Relaxed structures: amorphous SiO2/HfO2 with an oxide layer of 50% Gd and 50% Po

Each slab has the added oxide between SiO2 below and HfO2 above. Learned potentials melted, quenched and relaxed it. DFT then relaxed only its middle, for up to 12 steps.

A slab (Gd4Hf24O110Po4Si24), relaxed in r2SCAN:
166
Lattice="10.5 0 0 0 10.5 0 0 0 29" pbc="T T F"
O 7.251 0.693 5.039
O 4.544 0.043 5.123
O 0.292 7.362 5.07
O 1.915 9.595 5.195
O 9.718 9.804 5.155
O 3.735 7.748 5.264
O 5.562 2.706 5.513
O 0.119 4.393 5.488
Si 0.486 8.895 5.64
Si 3.477 9.357 5.645
Si 5.759 1.071 5.676
Si 8.717 0.44 5.771
O 9.642 1.796 5.77
O 4.323 5.068 5.77
Si 0.344 5.976 5.967
Si 3.5 6.407 6.226
Si 5.507 4.121 6.385
O 1.92 6.02 6.444
Si 10.071 3.192 6.482
O 6.832 5.11 6.517
O 9.479 6.137 6.896
O 8.721 3.647 7.247
O 8.28 10.356 7.243
O 5.866 0.78 7.273
O 0.529 8.757 7.274
O 3.595 9.379 7.274
Si 8.234 5.179 7.384
O 0.654 3.058 7.698
O 4.152 6.838 7.653
O 6.113 8.684 7.659
O 5.189 3.599 7.893
Si 6.819 10.139 7.926
Si 4.563 8.34 8.078
O 0.574 0.648 8.27
Si 0.458 9.596 8.646
Si 0.943 2.05 8.887
O 8.094 5.637 8.938
O 2.487 1.94 9.318
Si 5.308 3.808 9.474
O 6.598 10.485 9.479
O 9.625 9.382 9.628
O 4.701 8.659 9.679
O 1.544 9.091 9.8
O 6.849 3.652 9.93
O 4.758 5.253 9.95
O 0.061 2.426 10.155
O 4.631 2.706 10.431
Si 7.753 4.925 10.354
Si 5.442 9.89 10.471
Si 3.407 1.699 10.599
O 4.141 0.3 10.857
O 8.952 4.221 11.183
O 6.878 5.965 11.275
Si 9.572 2.733 11.379
Si 5.202 5.772 11.449
O 8.556 1.478 11.482
Po 0.16 9.133 11.485
O 4.484 7.153 11.84
O 6.42 9.894 11.793
O 2.604 2.11 11.955
O 9.55 7.534 11.996
Si 7.605 0.463 12.403
O 4.922 4.679 12.566
O 0.08 2.867 12.666
O 1.778 8.37 12.977
O 8.675 9.851 12.966
Si 1.556 2.468 13.144
Po 7.707 7.815 13.206
O 6.83 1.432 13.382
Gd 5.105 2.698 13.457
Po 3.264 7.116 13.586
O 2.386 3.578 14.034
O 1.419 1.167 14.117
O 8.364 6.216 14.167
O 4.609 8.382 14.194
O 4.052 1.053 14.635
O 7.246 8.788 15.09
Si 2.578 1.023 15.252
O 5.662 3.579 15.262
Si 2.117 3.899 15.669
O 0.615 4.395 15.771
O 2.475 7.423 15.806
Po 0.799 8.688 15.776
Gd 4.924 9.75 15.836
Gd 8.996 5.227 15.934
O 2.504 10.165 16.108
O 9.907 10.325 16.116
O 3.419 4.761 16.231
O 2.432 2.33 16.289
O 9.87 7.166 16.384
Si 5.11 4.448 16.47
Hf 8.111 9.847 16.528
O 6.585 0.65 16.556
O 6.114 5.739 16.617
O 5.076 3.424 17.797
O 4.974 8.505 17.782
O 0.929 8.527 17.866
O 8.251 3.029 18.046
Gd 2.879 7.055 18.021
O 8.056 8.415 18.016
O 8.289 5.803 18.149
O 4.527 0.754 18.22
O 1.08 0.628 18.347
Hf 6.475 1.785 18.337
O 1.049 3.087 18.328
O 0.998 5.866 18.291
O 8.3 0.51 18.352
Hf 6.376 6.963 18.364
Hf 2.729 1.789 18.5
O 4.648 5.949 18.543
Hf 9.908 7.091 18.504
Hf 9.916 1.894 18.718
O 2.914 8.631 19.635
Hf 4.665 9.677 19.622
Hf 8.146 4.4 19.729
Hf 1.165 9.688 19.728
O 3.069 3.262 19.758
Hf 4.706 4.443 19.791
Hf 1.173 4.525 19.773
Hf 8.088 9.61 19.816
O 6.428 3.236 19.894
O 6.353 8.491 19.916
O 9.889 8.554 19.915
O 6.395 0.541 20.059
O 9.828 3.287 20.118
O 6.541 5.799 20.134
O 2.851 0.578 20.192
O 2.827 5.712 20.25
O 9.859 5.811 20.208
O 9.907 0.56 20.264
O 4.646 4.635 21.849
O 1.148 9.887 21.848
O 4.645 9.884 21.85
O 8.144 9.887 21.847
O 1.147 4.637 21.851
O 8.143 4.637 21.852
O 1.147 1.914 22.044
O 4.645 1.911 22.044
O 8.145 1.913 22.043
O 1.145 7.162 22.042
O 4.645 7.159 22.044
O 8.145 7.162 22.043
Hf 2.895 0.796 22.335
Hf 6.395 0.796 22.334
Hf 9.895 0.799 22.331
Hf 2.894 6.046 22.332
Hf 6.394 6.046 22.335
Hf 9.894 6.048 22.335
Hf 1.147 3.382 23.435
Hf 4.646 3.381 23.433
Hf 8.146 3.382 23.434
Hf 1.146 8.632 23.431
Hf 4.646 8.63 23.433
Hf 8.146 8.632 23.431
O 2.896 4.673 23.806
O 6.393 4.673 23.807
O 9.895 4.675 23.808
O 2.895 9.923 23.807
O 6.396 9.923 23.806
O 9.895 9.925 23.8
O 2.896 2.232 23.861
O 6.396 2.232 23.86
O 9.895 2.234 23.859
O 2.894 7.482 23.857
O 6.396 7.482 23.86
O 9.895 7.485 23.859

A slab (Gd4Hf24O110Po4Si24), relaxed in r2SCAN:
166
Lattice="10.5 0 0 0 10.5 0 0 0 30" pbc="T T F"
O 6.674 5.241 5.457
O 9.338 4.465 5.598
O 5.724 2.921 5.701
O 8.583 6.984 5.687
O 5.652 0.36 5.831
O 3.814 4.537 5.912
O 0.122 8.522 5.929
O 7.84 9.416 5.925
O 0.932 2.723 5.974
Si 8.158 5.497 6.087
O 5.369 8.294 6.077
O 1.144 0.239 6.172
Si 5.435 4.437 6.156
O 3.397 1.702 6.264
O 3.029 6.829 6.293
Si 9.041 8.372 6.343
Si 5.002 1.686 6.447
Si 6.322 9.556 6.491
Si 0.051 3.935 6.552
Si 1.845 1.586 6.674
O 1.177 5.092 6.774
O 2.973 9.179 6.818
Si 1.333 9.261 6.776
Si 2.759 5.348 6.875
Si 4.019 7.942 6.909
O 5.596 4.886 7.718
O 8.157 5.403 7.714
O 9.838 3.473 7.946
O 5.412 1.902 7.993
O 8.956 8.503 7.965
O 6.14 9.698 8.109
O 1.737 1.59 8.294
O 4.577 7.365 8.346
O 0.969 8.95 8.332
O 3.217 5.222 8.458
Si 8.679 4.283 8.765
Si 4.744 5.787 8.771
O 9.903 0.354 9.027
Si 9.995 9.21 8.977
O 7.448 3.324 9.223
Si 6.132 2.257 9.398
Si 0.785 1.189 9.578
Si 5.73 9.877 9.673
O 4.124 9.985 9.845
O 9.402 5.263 9.864
O 6.522 0.784 10.041
O 9.737 8.205 10.221
O 5.368 6.016 10.282
O 1.607 0.071 10.43
O 5.124 3.017 10.369
O 0.329 2.431 10.477
O 6.181 8.604 10.62
Si 9.327 6.694 10.677
O 2.563 8.154 11.032
Si 2.93 9.8 10.97
O 7.82 6.683 11.215
Si 6.255 7.109 11.239
Po 2.037 6.299 11.54
O 0.011 6.519 11.794
Po 9.124 2.614 11.892
Po 5.556 3.765 12.349
O 3.386 10.288 12.389
O 5.835 6.814 12.777
O 7.111 2.588 12.884
O 9.644 4.214 12.87
O 9.967 1.288 13.098
O 4.09 2.87 13.223
O 2.011 6.066 13.449
Gd 3.376 0.887 14.192
Gd 10.257 5.922 14.157
O 6.171 4.666 14.349
O 5.584 0.843 14.409
O 1.626 2.448 14.399
Si 6.088 6.291 14.392
O 9.643 8.09 14.402
Si 0.383 1.415 14.461
O 1.141 10.465 14.57
O 6.968 9.124 14.789
O 7.594 6.718 14.963
O 4.808 6.736 15.212
Si 8.248 8.239 15.246
Si 5.852 10.13 15.45
Gd 6.326 2.62 15.557
O 9.897 1.61 15.714
O 4.362 9.5 15.702
O 10.422 4.656 15.848
O 1.859 7.872 15.805
Po 2.644 4.118 15.881
Hf 0.504 9.191 15.976
O 4.209 2.907 16.162
O 8.906 8.84 16.621
O 6.523 0.428 16.682
Hf 3.775 7.699 16.655
Hf 9.956 3.171 16.977
O 7.867 3.04 17.089
O 2.903 5.784 17.138
O 1.626 3.092 17.346
O 1.292 10.077 17.468
O 5.562 7.8 17.733
Gd 7.622 10.075 18.387
O 2.87 7.954 18.576
O 9.192 1.132 18.734
O 9.518 4.027 18.741
O 3.703 0.833 18.837
O 3.848 4.362 18.959
Hf 2.731 2.644 19.227
Hf 7.823 2.776 19.168
Hf 2.41 5.995 19.247
O 7.879 7.891 19.175
Hf 2.245 9.816 19.229
Si 6.183 7.777 19.256
O 6.558 1.286 19.507
O 0.475 6.494 19.732
O 5.872 9.312 19.801
O 1.362 1.293 19.879
O 6.704 4.021 20.034
O 1.5 4.14 19.952
O 5.744 6.509 20.084
O 0.479 9.33 20.057
Hf 9.53 7.874 20.444
Hf 4.912 0.55 20.461
Hf 10.076 0.732 20.498
Hf 10.165 4.634 20.504
Hf 4.996 4.742 20.543
O 3.915 2.555 20.882
O 9.097 2.662 20.904
O 3.385 9.803 20.939
O 3.323 6.029 20.952
O 8.84 6.084 21.035
O 8.713 9.732 20.952
O 4.783 0.883 22.595
O 10.035 0.892 22.599
O 4.777 4.386 22.59
O 10.028 4.4 22.596
O 4.785 7.882 22.598
O 10.036 7.906 22.607
O 2.254 0.89 22.792
O 7.504 0.89 22.795
O 2.248 4.389 22.783
O 7.5 4.396 22.79
O 2.255 7.892 22.795
O 7.506 7.894 22.802
Hf 3.364 2.64 23.072
Hf 8.614 2.645 23.076
Hf 3.368 6.139 23.073
Hf 8.618 6.144 23.086
Hf 3.369 9.64 23.078
Hf 8.622 9.645 23.09
Hf 0.781 0.893 24.184
Hf 6.03 0.888 24.183
Hf 0.78 4.393 24.18
Hf 6.026 4.389 24.178
Hf 0.786 7.894 24.19
Hf 6.031 7.887 24.186
O 4.729 2.64 24.549
O 1.924 2.644 24.602
O 7.171 2.641 24.601
O 9.98 2.652 24.55
O 1.93 6.139 24.601
O 4.733 6.132 24.552
O 7.176 6.138 24.611
O 9.987 6.149 24.56
O 1.929 9.645 24.607
O 4.734 9.636 24.556
O 7.176 9.641 24.613
O 9.986 9.652 24.571

A slab (Gd4Hf24O110Po4Si24), relaxed in r2SCAN:
166
Lattice="10.5 0 0 0 10.5 0 0 0 29" pbc="T T F"
O 9.456 5.36 5.1
O 6.75 5.894 5.122
O 4.896 7.964 5.096
O 4.37 0.25 5.396
O 0.571 7.324 5.396
O 1.628 4.806 5.482
O 2.514 9.02 5.498
O 4.18 5.397 5.554
Si 5.356 6.507 5.715
O 3.513 2.834 5.841
Si 0.357 5.767 5.835
Si 4.083 9.208 5.82
O 6.089 2.103 5.863
Si 8.049 5.33 5.927
O 0.042 10.028 5.85
Si 1.043 8.726 6.057
Si 4.574 1.642 6.214
Si 3.06 4.377 6.155
O 7.927 3.803 6.435
O 8.487 1.21 6.632
Si 7.349 2.369 6.844
Si 9.803 0.37 7.054
O 8.207 6.273 7.247
O 5.62 6.753 7.298
O 4.476 9.098 7.401
O 0.142 5.611 7.456
O 1.114 8.47 7.649
O 4.504 1.344 7.819
O 0.369 1.413 7.759
O 2.906 4.525 7.778
Si 4.758 7.742 8.235
O 9.441 9.755 8.183
O 6.78 2.412 8.38
Si 9.351 6.058 8.361
O 3.315 7.041 8.401
Si 0.017 8.71 8.807
Si 2.749 5.636 8.991
Si 5.49 1.642 9.054
Si 0.949 1.936 9.203
O 9.558 7.445 9.155
O 9.015 4.829 9.391
O 2.019 3.099 9.61
O 5.385 8.184 9.636
O 1.883 0.7 9.65
O 1.313 6.037 9.683
O 5.756 0.269 9.874
O 10.088 2.415 9.953
O 4.732 2.624 10.048
O 3.676 4.946 10.146
O 0.806 9.053 10.202
Si 3.385 3.38 10.477
Si 9.475 3.795 10.576
Si 5.128 9.459 10.634
Si 1.939 10.097 10.806
O 3.502 9.603 10.932
O 7.299 6.457 11.246
Si 0.81 6.016 11.261
O 0.092 4.563 11.46
O 8.326 3.302 11.638
Po 8.055 8.198 11.6
O 10.349 7.143 11.917
O 6.061 9.112 11.92
O 3.177 2.926 12.038
O 2.24 5.982 11.993
O 1.392 0.311 12.161
O 5.584 3.677 12.904
Gd 6.514 5.554 13.119
O 10.091 2.09 13.171
Si 8.612 2.829 13.198
Si 4.232 2.948 13.297
O 4.375 6.368 13.417
Si 2.737 6.548 13.407
Si 0.657 0.892 13.496
O 8.201 7.839 13.535
O 2.394 8.128 13.601
O 7.623 1.665 13.791
O 4.643 1.445 13.92
O 8.473 4.213 14.056
Gd 10.448 7.784 14.2
O 0.086 10.11 14.302
O 1.537 5.904 14.404
O 3.486 3.743 14.517
O 1.635 1.469 14.691
Po 4.445 8.491 14.706
Po 6.204 1.178 15.182
Po 1.378 3.93 15.179
O 6.581 5.644 15.363
O 3.618 6.955 15.719
O 3.2 9.654 15.807
O 9.559 6.555 15.859
Hf 8.341 5.035 16.009
O 6.239 2.95 16.059
Hf 1.402 10.403 16.123
Gd 4.617 4.878 16.163
O 9.977 3.611 16.259
O 5.8 8.65 16.276
O 0.336 8.742 16.326
O 2.229 4.43 16.879
O 0.697 1.29 17.519
O 5.237 0.997 17.671
Gd 2.952 7.74 17.657
Hf 9.73 7.805 17.689
O 8.133 9.057 17.722
O 7.977 3.933 17.779
O 5.002 6.391 17.845
O 8.114 1.355 17.87
O 8.046 6.479 17.851
Hf 9.695 2.579 17.959
O 0.987 6.784 18.028
O 2.06 9.732 18.049
Hf 6.347 8.02 18.11
O 4.662 3.789 18.168
Hf 6.338 2.62 18.271
O 4.475 8.757 18.792
O 10.107 4.092 19.225
O 10.11 9.357 19.226
Hf 8.297 10.388 19.317
Hf 4.791 0.092 19.39
Hf 1.134 0.279 19.377
Hf 1.028 5.477 19.435
Hf 8.162 5.239 19.457
Hf 4.904 5.273 19.477
O 6.595 9.412 19.62
O 6.558 4.05 19.809
O 2.973 6.128 19.783
O 2.979 1.075 19.922
O 6.424 1.393 19.932
O 9.912 1.413 19.85
O 9.861 6.545 19.927
O 6.516 6.593 19.915
O 1.212 0.109 21.549
O 1.212 5.359 21.549
O 4.722 0.109 21.55
O 8.213 0.107 21.553
O 4.719 5.36 21.551
O 8.213 5.356 21.553
O 1.212 2.632 21.742
O 4.715 2.634 21.744
O 8.212 2.632 21.75
O 1.214 7.884 21.741
O 4.717 7.884 21.745
O 8.215 7.883 21.747
Hf 2.964 1.52 22.033
Hf 6.463 1.517 22.038
Hf 9.962 1.517 22.036
Hf 2.965 6.77 22.033
Hf 6.465 6.767 22.037
Hf 9.963 6.768 22.035
Hf 1.213 4.104 23.131
Hf 4.714 4.103 23.133
Hf 8.213 4.103 23.136
Hf 1.216 9.354 23.131
Hf 4.718 9.354 23.134
Hf 8.216 9.353 23.136
O 2.965 0.146 23.502
O 6.465 0.144 23.512
O 9.964 0.145 23.508
O 2.963 5.396 23.503
O 6.463 5.394 23.51
O 9.962 5.396 23.507
O 2.962 2.956 23.557
O 6.461 2.953 23.563
O 9.964 2.955 23.56
O 2.965 8.206 23.558
O 6.466 8.203 23.562
O 9.967 8.205 23.559

A slab (Gd4Hf24O110Po4Si24), relaxed in r2SCAN:
166
Lattice="10.5 0 0 0 10.5 0 0 0 30" pbc="T T F"
O 3.771 7.743 5.492
O 9.585 5.311 5.595
O 9.465 2.635 5.718
O 9.933 0.17 5.77
O 1.26 6.575 5.769
O 5.697 9.625 5.772
O 1.648 9.165 5.87
O 7.476 1.032 6.133
O 9.752 8.157 6.148
Si 2.315 7.725 6.188
Si 10.224 6.617 6.333
O 6.062 6.858 6.263
Si 5.131 8.196 6.279
Si 9.016 1.282 6.486
O 4.958 1.707 6.469
Si 9.757 3.975 6.523
Si 0.182 9.459 6.486
Si 6.038 0.501 6.595
O 5.662 4.224 6.837
O 0.708 3.971 7.24
Si 4.71 3.021 7.407
O 3.136 3.356 7.435
Si 5.891 5.716 7.437
O 8.655 4.036 7.712
O 2.402 7.455 7.798
O 4.741 8.423 7.849
O 9.818 6.382 7.905
O 9.345 1.273 8.107
O 0.458 9.829 8.062
O 6.136 0.165 8.155
Si 1.774 3.389 8.306
O 4.539 5.926 8.329
O 7.151 5.95 8.426
Si 8.667 5.42 8.546
Si 3.788 7.325 8.605
O 1.317 1.88 8.737
Si 0.189 0.711 8.895
O 5.104 2.772 8.951
Si 5.686 1.253 9.405
O 1.486 4.309 9.621
O 9.355 5.175 10.043
O 4.413 0.483 10.078
O 3.575 7.601 10.147
O 8.41 8.171 10.292
O 10.335 0.205 10.376
O 6.782 1.731 10.508
Si 0.234 4.449 10.682
O 0.952 7.985 10.914
O 10.328 3.043 11.347
Si 2.516 7.954 11.326
O 7.095 4.411 11.41
Gd 7.336 6.575 11.473
Po 9.747 9.007 11.474
Si 4.088 0.069 11.607
Si 6.97 2.837 11.751
O 2.918 9.453 11.816
O 0.863 5.309 11.905
O 5.487 9.905 12.105
O 3.32 4.108 12.225
O 3.471 1.36 12.385
O 2.852 6.82 12.427
O 8.241 2.285 12.606
O 5.623 2.722 12.692
Si 2.287 5.309 12.717
Si 9.874 2.391 12.808
O 8.904 7.012 12.752
Si 4.024 2.799 12.936
O 0.133 0.973 13.025
O 5.979 7.81 13.6
Si 5.979 9.507 13.611
O 7.557 9.901 13.735
O 10.217 3.345 14.083
O 2.054 5.125 14.274
Po 9.3 5.454 14.388
Po 1.346 10.317 14.405
O 3.705 2.854 14.526
O 10.029 9.395 14.523
O 5.014 10.226 14.639
Si 5.796 6.95 15.019
Si 8.582 10.072 15.009
O 4.338 6.259 15.101
O 7 5.847 15.152
O 8.711 1.079 15.489
O 10.194 6.661 15.638
Hf 3.403 4.565 15.66
O 1.268 1.216 15.78
O 8.843 4.296 16.07
O 1.575 8.908 16.125
O 8.234 8.906 16.107
Gd 4.896 1.367 16.19
O 5.736 7.997 16.249
O 5.211 3.8 16.382
Gd 10.029 2.461 16.54
O 1.873 4.31 16.871
Hf 7.031 4.41 16.872
O 3.456 0.073 16.979
Hf 10.132 8.219 16.959
Gd 3.581 8.31 17.101
O 6.496 0.245 17.236
O 10.247 10.111 17.479
Hf 6.89 8.868 17.747
Hf 1.61 0.199 17.771
O 7.773 2.9 18.007
O 3.623 6.21 18.044
O 7.137 5.767 18.256
O 1.024 1.97 18.359
O 0.824 7.165 18.359
O 8.608 8.011 18.443
O 5.001 2.047 18.503
Hf 1.733 5.308 18.553
O 5.196 8.199 18.779
Hf 6.833 1.377 18.95
O 2.276 9.265 18.989
O 0.194 4.427 19.409
O 7.276 9.974 19.53
O 2.921 4.229 19.762
Hf 4.612 6.583 19.759
O 5.614 4.685 20.077
Hf 0.955 2.762 20.239
Hf 4.398 2.903 20.232
Po 7.645 5.16 20.161
Hf 1.129 8.186 20.216
O 10.268 9.609 20.308
Hf 8.594 8.727 20.386
O 2.834 6.972 20.63
O 2.812 1.788 20.724
O 6.238 1.946 20.73
O 6.694 6.912 20.661
O 9.813 7.06 20.743
O 9.885 1.864 20.783
O 1.119 3.08 22.362
O 4.624 3.079 22.355
O 8.123 3.08 22.358
O 1.124 8.331 22.372
O 4.625 8.331 22.372
O 8.127 8.334 22.373
O 1.123 0.553 22.559
O 4.623 0.551 22.558
O 8.123 0.552 22.566
O 1.125 5.805 22.559
O 4.625 5.805 22.555
O 8.124 5.807 22.56
Hf 2.873 1.669 22.842
Hf 6.373 1.667 22.844
Hf 9.872 1.67 22.848
Hf 2.875 6.922 22.853
Hf 6.374 6.922 22.852
Hf 9.875 6.923 22.854
Hf 1.123 4.333 23.946
Hf 4.623 4.332 23.94
Hf 8.122 4.332 23.944
Hf 1.123 9.587 23.954
Hf 4.623 9.586 23.955
Hf 8.123 9.584 23.959
O 2.874 3.04 24.311
O 6.372 3.038 24.313
O 9.87 3.04 24.319
O 2.873 8.293 24.326
O 6.375 8.29 24.328
O 9.876 8.292 24.329
O 2.873 0.236 24.376
O 6.37 0.233 24.38
O 9.874 0.235 24.38
O 2.875 5.481 24.373
O 6.371 5.479 24.373
O 9.873 5.48 24.374

A slab (Gd4Hf24O110Po4Si24), relaxed in r2SCAN:
166
Lattice="10.5 0 0 0 10.5 0 0 0 29" pbc="T T F"
O 0.125 0.099 5.04
O 0.422 7.996 5.097
O 2.744 9.601 5.246
O 8.546 9.056 5.343
O 8.246 1.367 5.464
Si 1.164 9.407 5.505
O 7.656 3.997 5.648
O 8.871 6.288 5.607
Si 9.131 0.048 5.746
Si 9.46 7.758 5.827
O 4.395 0.877 6.196
O 6.388 6.367 6.183
O 4.925 8.612 6.261
Si 7.702 5.45 6.383
Si 3.871 9.848 6.431
Si 7.792 2.586 6.454
O 3.899 6.18 6.904
Si 5.206 7.167 6.944
O 3.931 3.467 7.008
O 6.352 2.299 7.107
O 1.158 9.436 7.117
Si 4.771 2.083 7.239
O 9.299 10.493 7.376
O 9.624 7.905 7.463
O 8.867 2.793 7.665
Si 3.706 4.853 7.839
Si 10.282 9.322 7.923
O 7.91 5.144 7.988
O 3.472 9.816 8.019
O 2.251 5.004 8.538
O 5.641 7.363 8.509
O 4.45 1.598 8.752
Si 8.786 3.986 8.776
O 4.927 4.865 8.927
O 10.296 4.402 9.046
Si 3.854 0.239 9.309
O 10.445 9.484 9.506
Si 5.205 6.29 9.652
Si 1.175 4.809 9.753
O 7.974 3.631 10.119
O 2.557 0.819 10.152
O 3.731 6.634 10.252
O 4.995 10.169 10.362
O 0.915 6.224 10.491
O 2.646 8.925 10.589
O 6.163 6.233 10.929
O 1.41 3.798 11.025
Si 10.175 9.507 11.084
Si 3.323 7.684 11.368
Si 2.354 10.332 11.404
O 8.945 10.433 11.501
O 10.054 7.997 11.623
Si 8.033 3.611 11.736
Si 0.704 6.876 11.943
Si 4.97 9.849 11.964
O 0.9 10.113 11.984
O 9.505 4.23 12.142
O 4.609 8.257 12.174
O 0.01 1.932 12.305
O 7.895 2.129 12.325
Si 0.483 3.473 12.347
O 3.55 0.055 12.505
O 6.827 4.41 12.453
Si 5.797 5.695 12.453
O 2.194 7.298 12.455
Si 9.131 1.115 12.621
O 6.324 10.149 12.752
O 4.338 5.449 13.014
O 0.172 6.216 13.297
Po 8.448 6.616 13.475
O 6.344 6.797 13.544
O 1.251 3.783 13.727
O 9.047 0.613 14.127
O 8.979 8.11 14.633
O 5.282 1.254 14.696
O 8.319 5.185 14.817
Po 6.71 10.351 14.774
Gd 4.386 6.882 14.904
O 1.372 0.489 15.152
O 3.379 2.938 15.159
Si 2.043 3.853 15.194
Gd 0.654 7.493 15.21
O 2.726 8.463 15.152
Po 5.477 3.312 15.334
O 5.434 8.933 15.364
O 2.446 5.408 15.622
Po 3.183 10.395 15.611
O 7.372 2.296 16.03
Gd 9.979 0.491 16.211
O 0.934 3.148 16.239
O 5.639 5.541 16.186
Gd 9.339 4.105 16.355
O 0.092 5.922 16.561
O 0.231 8.985 16.747
O 5.211 3.079 17.314
O 2.985 10.311 17.723
O 9.415 2.303 17.843
O 8.13 0.109 17.872
O 5.612 0.356 17.886
Hf 1.589 5.713 17.914
Hf 6.521 5.908 17.903
O 2.69 7.436 17.888
Hf 6.867 2 18.002
O 7.67 4.178 18.013
O 7.881 7.468 17.98
O 5.351 7.607 17.99
O 2.653 3.925 18.083
O 0.627 0.566 18.268
Hf 1.29 9.029 18.443
Hf 6.612 9.159 18.42
Hf 1.118 2.541 18.488
O 0.164 4.407 18.683
O 0.432 7.092 18.922
O 5.213 5.471 19.349
Hf 4.106 0.417 19.431
Hf 9.407 0.588 19.53
Hf 4.047 3.813 19.505
Hf 3.962 7.419 19.493
O 5.215 2.175 19.599
Hf 9.015 3.795 19.59
Hf 9.149 7.528 19.582
O 5.16 9.232 19.835
O 10.283 9.285 19.774
O 2.654 2.071 19.871
O 7.833 2.092 19.924
O 2.716 5.72 19.95
O 8.194 5.701 20.012
O 2.669 9.126 20
O 7.822 9.152 20.028
O 10.439 2.27 20.12
O 3.82 0.42 21.628
O 9.073 0.422 21.64
O 3.821 3.927 21.633
O 9.072 3.924 21.641
O 3.82 7.42 21.63
O 9.073 7.418 21.64
O 1.294 0.42 21.826
O 6.545 0.421 21.829
O 1.291 3.924 21.82
O 6.546 3.922 21.83
O 1.29 7.418 21.826
O 6.544 7.422 21.832
Hf 2.41 2.173 22.108
Hf 7.663 2.171 22.12
Hf 2.411 5.671 22.112
Hf 7.663 5.673 22.124
Hf 2.408 9.169 22.11
Hf 7.661 9.172 22.122
Hf 5.071 0.42 23.214
Hf 10.328 0.42 23.221
Hf 5.074 3.922 23.217
Hf 10.329 3.921 23.221
Hf 5.07 7.421 23.218
Hf 10.326 7.419 23.224
O 0.975 2.174 23.637
O 3.778 2.172 23.582
O 6.219 2.171 23.641
O 9.032 2.171 23.595
O 0.975 5.666 23.644
O 3.776 5.68 23.591
O 6.218 5.67 23.645
O 9.03 5.677 23.6
O 0.976 9.168 23.643
O 3.777 9.173 23.583
O 6.219 9.172 23.646
O 9.034 9.173 23.593
